Relaxed structures: P-3m1 PtSe2(0001) on P63/mmc AgCoO2(0001)

7 cells of PtSe2(0001) on 12 of AgCoO2(0001), with [5-4-10] along [01-10]; the film is strained by +0.1% and +0.1% in the plane and −0.3% along its normal. The learned potential PET-MAD placed the film on the substrate, for up to three pairs of terminations. DFT then relaxed up to 6 Å on each side of the interface, with the rest of the substrate held and the rest of the film rigid, and the same atoms of each slab alone.

The interface (48 Ag, 48 Co, 96 O, 21 Pt and 42 Se atoms), relaxed in r2SCAN+rVV10:
255
Lattice="8.5588 4.9414 0 0 9.8828 0 0 0 53.76" pbc="T T F"
Ag 1.435 5.61 7.215
Ag 4.288 5.61 7.215
Ag 7.141 5.61 7.215
Ag 1.435 10.552 7.215
Ag 4.288 10.552 7.215
Ag 7.141 10.552 7.215
O 0 1.622 8.898
O 1.427 4.153 8.94
O 4.279 4.153 8.94
O 7.132 4.153 8.94
O 0 6.564 8.898
O 2.853 6.564 8.898
O 5.705 6.564 8.898
O 1.427 9.094 8.94
O 4.279 9.094 8.94
O 7.132 9.094 8.94
O 2.853 11.505 8.898
O 5.705 11.505 8.898
Co 1.425 2.477 9.84
Co 4.278 2.477 9.84
Co 1.425 7.418 9.84
Co 4.278 7.418 9.84
Co 7.131 7.418 9.84
Co 7.131 12.36 9.84
Co 2.851 4.943 9.895
Co 5.704 4.943 9.895
Co 8.557 4.943 9.895
Co 2.851 9.885 9.895
Co 5.704 9.885 9.895
Co 8.557 9.885 9.895
O 1.425 0.843 10.819
O -0.001 3.282 10.802
O 2.852 3.282 10.802
O 1.425 5.784 10.819
O 4.278 5.784 10.819
O 7.131 5.784 10.819
O -0.001 8.223 10.802
O 2.852 8.223 10.802
O 5.705 8.223 10.802
O 4.278 10.726 10.819
O 7.131 10.726 10.819
O 5.705 13.164 10.802
Ag 1.427 0.824 12.911
Ag 0 3.294 12.911
Ag 2.853 3.294 12.911
Ag 5.706 3.294 12.911
Ag 1.427 5.765 12.911
Ag 4.279 5.765 12.911
Ag 7.132 5.765 12.911
Ag 0 8.236 12.911
Ag 2.853 8.236 12.911
Ag 5.706 8.236 12.911
Ag 4.279 10.706 12.911
Ag 7.132 10.706 12.911
O 1.427 0.824 15.013
O 0 3.294 15.013
O 2.853 3.294 15.013
O 5.706 3.294 15.013
O 1.427 5.765 15.013
O 4.279 5.765 15.013
O 7.132 5.765 15.013
O 0 8.236 15.013
O 2.853 8.236 15.013
O 5.706 8.236 15.013
O 4.279 10.706 15.013
O 7.132 10.706 15.013
Co 0 0 15.972
Co 1.427 2.471 15.972
Co 4.279 2.471 15.972
Co 0 4.941 15.972
Co 2.853 4.941 15.972
Co 5.706 4.941 15.972
Co 1.427 7.412 15.972
Co 4.279 7.412 15.972
Co 7.132 7.412 15.972
Co 2.853 9.883 15.972
Co 5.706 9.883 15.972
Co 7.132 12.354 15.972
O 0 1.647 16.93
O 2.853 1.647 16.93
O 1.427 4.118 16.93
O 4.279 4.118 16.93
O 7.132 4.118 16.93
O 0 6.589 16.93
O 2.853 6.589 16.93
O 5.706 6.589 16.93
O 1.427 9.059 16.93
O 4.279 9.059 16.93
O 7.132 9.059 16.93
O 5.706 11.53 16.93
Ag 0 1.647 19.032
Ag 2.853 1.647 19.032
Ag 1.427 4.118 19.032
Ag 4.279 4.118 19.032
Ag 7.132 4.118 19.032
Ag 0 6.589 19.032
Ag 2.853 6.589 19.032
Ag 5.706 6.589 19.032
Ag 1.427 9.059 19.032
Ag 4.279 9.059 19.032
Ag 7.132 9.059 19.032
Ag 5.706 11.53 19.032
O 0 1.647 21.134
O 2.853 1.647 21.134
O 1.427 4.118 21.134
O 4.279 4.118 21.134
O 7.132 4.118 21.134
O 0 6.589 21.134
O 2.853 6.589 21.134
O 5.706 6.589 21.134
O 1.427 9.059 21.134
O 4.279 9.059 21.134
O 7.132 9.059 21.134
O 5.706 11.53 21.134
Co 0 0 22.093
Co 1.427 2.471 22.093
Co 4.279 2.471 22.093
Co 0 4.941 22.093
Co 2.853 4.941 22.093
Co 5.706 4.941 22.093
Co 1.427 7.412 22.093
Co 4.279 7.412 22.093
Co 7.132 7.412 22.093
Co 2.853 9.883 22.093
Co 5.706 9.883 22.093
Co 7.132 12.354 22.093
O 1.427 0.824 23.052
O 0 3.294 23.052
O 2.853 3.294 23.052
O 5.706 3.294 23.052
O 1.427 5.765 23.052
O 4.279 5.765 23.052
O 7.132 5.765 23.052
O 0 8.236 23.052
O 2.853 8.236 23.052
O 5.706 8.236 23.052
O 4.279 10.706 23.052
O 7.132 10.706 23.052
Ag 1.427 0.824 25.153
Ag 0 3.294 25.153
Ag 2.853 3.294 25.153
Ag 5.706 3.294 25.153
Ag 1.427 5.765 25.153
Ag 4.279 5.765 25.153
Ag 7.132 5.765 25.153
Ag 0 8.236 25.153
Ag 2.853 8.236 25.153
Ag 5.706 8.236 25.153
Ag 4.279 10.706 25.153
Ag 7.132 10.706 25.153
O 2.825 3.289 27.248
O 5.69 3.304 27.242
O 7.126 10.69 27.242
O 8.556 13.171 27.234
O 1.408 5.757 27.252
O 4.267 5.761 27.252
O 7.103 5.764 27.258
O 5.699 8.224 27.257
O 8.534 8.219 27.274
O 2.842 8.252 27.27
O 1.43 10.699 27.264
O 4.251 10.695 27.257
Co 1.407 2.46 28.23
Co 4.251 2.468 28.19
Co 2.826 4.935 28.2
Co 5.689 4.94 28.227
Co 8.545 4.936 28.179
Co 1.414 7.417 28.203
Co 4.268 7.412 28.206
Co 7.115 7.4 28.248
Co 5.696 9.864 28.195
Co 8.541 9.857 28.231
Co 7.12 12.357 28.174
Co 2.841 9.887 28.265
O 5.695 11.534 29.107
O 8.533 11.531 29.117
O 2.845 1.678 29.179
O 1.427 4.106 29.168
O 4.243 4.109 29.179
O 2.847 6.57 29.17
O 5.667 6.581 29.179
O 8.545 6.557 29.157
O 4.301 9.043 29.182
O 7.096 9.049 29.17
O 1.383 9.054 29.172
O 7.122 13.983 29.161
Ag 2.869 3.286 30.902
Ag 4.165 6.145 30.932
Ag 8.548 14.765 30.906
Ag 5.602 8.91 31.03
Ag 0.602 6.881 31.061
Ag 5.898 12.201 31.056
Se 7.073 8.921 33.232
Se 2.308 3.273 33.33
Se 8.404 5.357 33.329
Se 4.691 6.081 33.345
Se 3.544 9.604 33.271
Se 1.049 6.83 33.427
Se 5.944 12.463 33.454
Pt 1.895 1.143 34.613
Pt 0.637 4.679 34.614
Pt 6.756 6.811 34.596
Pt 4.299 3.985 34.692
Pt 3.12 7.526 34.657
Pt 5.528 10.313 34.661
Pt 7.996 13.171 34.71
Se 0.226 2.57 35.886
Se 5.149 8.206 35.936
Se 6.361 4.729 35.966
Se 2.681 5.402 35.967
Se 1.503 8.951 35.957
Se 7.577 11.001 35.961
Se 3.894 11.717 35.963
Se 2.295 3.28 38.605
Se 8.408 5.398 38.605
Se 4.74 6.104 38.605
Se 1.072 6.81 38.605
Se 7.185 8.928 38.605
Se 3.517 9.634 38.605
Se 5.963 12.457 38.605
Pt 1.887 1.163 39.904
Pt 4.332 3.986 39.904
Pt 0.664 4.692 39.904
Pt 6.778 6.81 39.904
Pt 3.11 7.516 39.904
Pt 5.555 10.34 39.904
Pt 8 13.163 39.904
Se 0.257 2.575 41.203
Se 6.37 4.692 41.203
Se 2.702 5.398 41.203
Se 5.147 8.222 41.203
Se 1.479 8.928 41.203
Se 7.593 11.046 41.203
Se 3.925 11.751 41.203
Se 2.286 3.279 43.905
Se 8.399 5.396 43.905
Se 4.731 6.102 43.905
Se 1.063 6.808 43.905
Se 7.176 8.926 43.905
Se 3.508 9.632 43.905
Se 5.954 12.456 43.905
Pt 1.879 1.161 45.189
Pt 4.324 3.985 45.189
Pt 0.656 4.69 45.189
Pt 6.77 6.808 45.189
Pt 3.102 7.514 45.189
Pt 5.547 10.338 45.189
Pt 7.992 13.161 45.189
Se 0.248 2.573 46.494
Se 6.362 4.69 46.494
Se 2.694 5.396 46.494
Se 5.139 8.22 46.494
Se 1.471 8.926 46.494
Se 7.584 11.044 46.494
Se 3.916 11.75 46.494

The strained slab of P-3m1 PtSe2(0001) alone (21 Pt and 42 Se atoms), relaxed in r2SCAN+rVV10:
63
Lattice="8.5588 4.9414 0 0 9.8828 0 0 0 26.88" pbc="T T F"
Se 2.243 3.253 6.853
Se 8.356 5.371 6.852
Se 4.689 6.077 6.851
Se 1.02 6.784 6.851
Se 7.135 8.901 6.851
Se 3.467 9.607 6.852
Se 5.911 12.431 6.851
Pt 1.835 1.135 8.156
Pt 4.282 3.959 8.156
Pt 0.613 4.666 8.157
Pt 6.726 6.784 8.156
Pt 3.059 7.489 8.156
Pt 5.505 10.314 8.156
Pt 7.949 13.136 8.156
Se 0.205 2.547 9.44
Se 6.319 4.665 9.441
Se 2.651 5.37 9.44
Se 5.096 8.195 9.44
Se 1.427 8.9 9.44
Se 7.541 11.018 9.442
Se 3.873 11.723 9.44
Se 2.246 3.262 12.14
Se 8.359 5.379 12.14
Se 4.691 6.085 12.14
Se 1.023 6.791 12.14
Se 7.137 8.909 12.14
Se 3.469 9.615 12.14
Se 5.914 12.438 12.14
Pt 1.838 1.144 13.44
Pt 4.284 3.967 13.44
Pt 0.616 4.673 13.44
Pt 6.729 6.791 13.44
Pt 3.061 7.497 13.44
Pt 5.506 10.321 13.44
Pt 7.952 13.144 13.44
Se 0.208 2.556 14.739
Se 6.322 4.673 14.739
Se 2.653 5.379 14.739
Se 5.099 8.203 14.739
Se 1.431 8.909 14.739
Se 7.544 11.027 14.739
Se 3.876 11.733 14.739
Se 2.237 3.26 17.441
Se 8.35 5.378 17.441
Se 4.682 6.083 17.441
Se 1.014 6.789 17.441
Se 7.128 8.907 17.441
Se 3.46 9.613 17.441
Se 5.905 12.437 17.441
Pt 1.83 1.142 18.725
Pt 4.276 3.966 18.725
Pt 0.608 4.671 18.725
Pt 6.721 6.789 18.725
Pt 3.053 7.495 18.725
Pt 5.498 10.319 18.725
Pt 7.944 13.143 18.725
Se 0.2 2.554 20.029
Se 6.313 4.671 20.029
Se 2.645 5.377 20.029
Se 5.09 8.201 20.029
Se 1.422 8.907 20.029
Se 7.536 11.025 20.029
Se 3.868 11.731 20.029
